Relaxed structures: TaPt2

One point defect at a time was put into TaPt2: Ta vacancy; Pt vacancy; H interstitial. The perfect cell has 27 atoms. Its lattice was held, and the atoms relaxed.

A neutral Ta vacancy in TaPt2 (Immm), 27-atom cell, relaxed in r2SCAN:
{"group": "Immm", "cell": {"a": 8.48, "b": 8.531, "c": 11.785}, "sites": [["Pt", "4g", 0, 0.3378, 0], ["Pt", "8l", 0, 0.3382, 0.3399], ["Pt", "8n", 0.1737, 0.1642, 0.5], ["Pt", "16o", 0.1631, 0.1633, 0.1676], ["Ta", "4e", 0.1916, 0.5, 0.5], ["Ta", "4i", 0, 0, 0.3366], ["Ta", "8m", 0.1654, 0.5, 0.1704]]}

A neutral Ta vacancy in TaPt2 (Immm), 27-atom cell, relaxed in PBEsol:
{"group": "Immm", "cell": {"a": 8.427, "b": 8.472, "c": 11.766}, "sites": [["Pt", "4g", 0, 0.3376, 0], ["Pt", "8l", 0, 0.3379, 0.3394], ["Pt", "8n", 0.1728, 0.1645, 0.5], ["Pt", "16o", 0.1633, 0.1639, 0.1675], ["Ta", "4e", 0.1912, 0.5, 0.5], ["Ta", "4i", 0, 0, 0.3362], ["Ta", "8m", 0.1657, 0.5, 0.1701]]}

A neutral Ta vacancy in TaPt2 (Immm), 27-atom cell, relaxed in r2SCAN+SOC:
{"group": "Immm", "cell": {"a": 8.49, "b": 8.519, "c": 11.767}, "sites": [["Pt", "4g", 0, 0.3376, 0], ["Pt", "8l", 0, 0.3381, 0.3397], ["Pt", "8n", 0.1739, 0.1644, 0.5], ["Pt", "16o", 0.163, 0.1634, 0.1677], ["Ta", "4e", 0.1912, 0.5, 0.5], ["Ta", "4i", 0, 0, 0.3366], ["Ta", "8m", 0.1655, 0.5, 0.1702]]}

A neutral Pt vacancy in TaPt2 (Immm), 27-atom cell, relaxed in r2SCAN:
{"group": "Imm2", "cell": {"a": 8.48, "b": 11.785, "c": 8.531}, "sites": [["Pt", "2b", 0, 0.5, 0.3173], ["Pt", "4c", 0.1688, 0, 0.8283], ["Pt", "4c", 0.1719, 0, 0.5039], ["Pt", "4d", 0, 0.1662, 0.0031], ["Pt", "4d", 0, 0.168, 0.3312], ["Pt", "8e", 0.1641, 0.3373, 0.8347], ["Pt", "8e", 0.1657, 0.3345, 0.503], ["Ta", "2b", 0, 0.5, 0.666], ["Ta", "4c", 0.1669, 0, 0.1697], ["Ta", "4d", 0, 0.167, 0.6677], ["Ta", "8e", 0.1681, 0.3333, 0.1638]]}

A neutral Pt vacancy in TaPt2 (Immm), 27-atom cell, relaxed in PBEsol:
{"group": "Imm2", "cell": {"a": 8.427, "b": 11.766, "c": 8.472}, "sites": [["Pt", "2b", 0, 0.5, 0.3192], ["Pt", "4c", 0.1684, 0, 0.8288], ["Pt", "4c", 0.1713, 0, 0.5033], ["Pt", "4d", 0, 0.1664, 0.0027], ["Pt", "4d", 0, 0.1678, 0.3314], ["Pt", "8e", 0.1645, 0.3371, 0.8345], ["Pt", "8e", 0.1659, 0.3343, 0.5027], ["Ta", "2b", 0, 0.5, 0.666], ["Ta", "4c", 0.1668, 0, 0.1692], ["Ta", "4d", 0, 0.167, 0.6676], ["Ta", "8e", 0.1681, 0.3334, 0.1642]]}

A neutral Pt vacancy in TaPt2 (Immm), 27-atom cell, relaxed in r2SCAN+SOC:
{"group": "Imm2", "cell": {"a": 8.49, "b": 11.767, "c": 8.519}, "sites": [["Pt", "2b", 0, 0.5, 0.3182], ["Pt", "4c", 0.1688, 0, 0.8283], ["Pt", "4c", 0.1716, 0, 0.5036], ["Pt", "4d", 0, 0.1663, 0.0031], ["Pt", "4d", 0, 0.1681, 0.3312], ["Pt", "8e", 0.1642, 0.3372, 0.8347], ["Pt", "8e", 0.1658, 0.3346, 0.503], ["Ta", "2b", 0, 0.5, 0.6662], ["Ta", "4c", 0.1669, 0, 0.1698], ["Ta", "4d", 0, 0.167, 0.6676], ["Ta", "8e", 0.1679, 0.3335, 0.1638]]}

A neutral H interstitial in TaPt2 (Immm), 27-atom cell, relaxed in r2SCAN:
{"group": "Imm2", "cell": {"a": 8.48, "b": 11.785, "c": 8.531}, "sites": [["H", "2a", 0, 0, 0.9953], ["Pt", "2b", 0, 0.5, 0.0027], ["Pt", "2b", 0, 0.5, 0.3304], ["Pt", "4c", 0.1664, 0, 0.5025], ["Pt", "4c", 0.1683, 0, 0.8262], ["Pt", "4d", 0, 0.1679, 0.3307], ["Pt", "4d", 0, 0.1699, 0.0035], ["Pt", "8e", "1/6", 0.3347, 0.5038], ["Pt", "8e", 0.1669, 0.3329, 0.8305], ["Ta", "2b", 0, 0.5, 0.6677], ["Ta", "4c", 0.1684, 0, 0.1725], ["Ta", "4d", 0, 0.1684, 0.6637], ["Ta", "8e", 0.167, 0.3337, 0.1668]]}

A neutral H interstitial in TaPt2 (Immm), 27-atom cell, relaxed in PBEsol:
{"group": "Imm2", "cell": {"a": 8.427, "b": 11.766, "c": 8.472}, "sites": [["H", "2a", 0, 0, 0.9922], ["Pt", "2b", 0, 0.5, 0.0027], ["Pt", "2b", 0, 0.5, 0.3309], ["Pt", "4c", 0.1664, 0, 0.5024], ["Pt", "4c", 0.1686, 0, 0.8267], ["Pt", "4d", 0, 0.1677, 0.331], ["Pt", "4d", 0, 0.1697, 0.0031], ["Pt", "8e", 0.1666, 0.3345, 0.5036], ["Pt", "8e", 0.1669, 0.3329, 0.831], ["Ta", "2b", 0, 0.5, 0.6678], ["Ta", "4c", 0.1685, 0, 0.1723], ["Ta", "4d", 0, 0.1682, 0.664], ["Ta", "8e", 0.1669, 0.3336, 0.1669]]}

A neutral H interstitial in TaPt2 (Immm), 27-atom cell, relaxed in r2SCAN+SOC:
{"group": "Imm2", "cell": {"a": 8.49, "b": 11.767, "c": 8.519}, "sites": [["H", "2a", 0, 0, 0.9954], ["Pt", "2b", 0, 0.5, 0.0027], ["Pt", "2b", 0, 0.5, 0.3305], ["Pt", "4c", 0.1664, 0, 0.5025], ["Pt", "4c", 0.1684, 0, 0.8263], ["Pt", "4d", 0, 0.1678, 0.3308], ["Pt", "4d", 0, 0.1699, 0.0034], ["Pt", "8e", 0.1667, 0.3346, 0.5037], ["Pt", "8e", 0.1669, 0.3329, 0.8306], ["Ta", "2b", 0, 0.5, 0.6677], ["Ta", "4c", 0.1685, 0, 0.1723], ["Ta", "4d", 0, 0.1683, 0.6638], ["Ta", "8e", 0.1669, 0.3337, 0.1668]]}
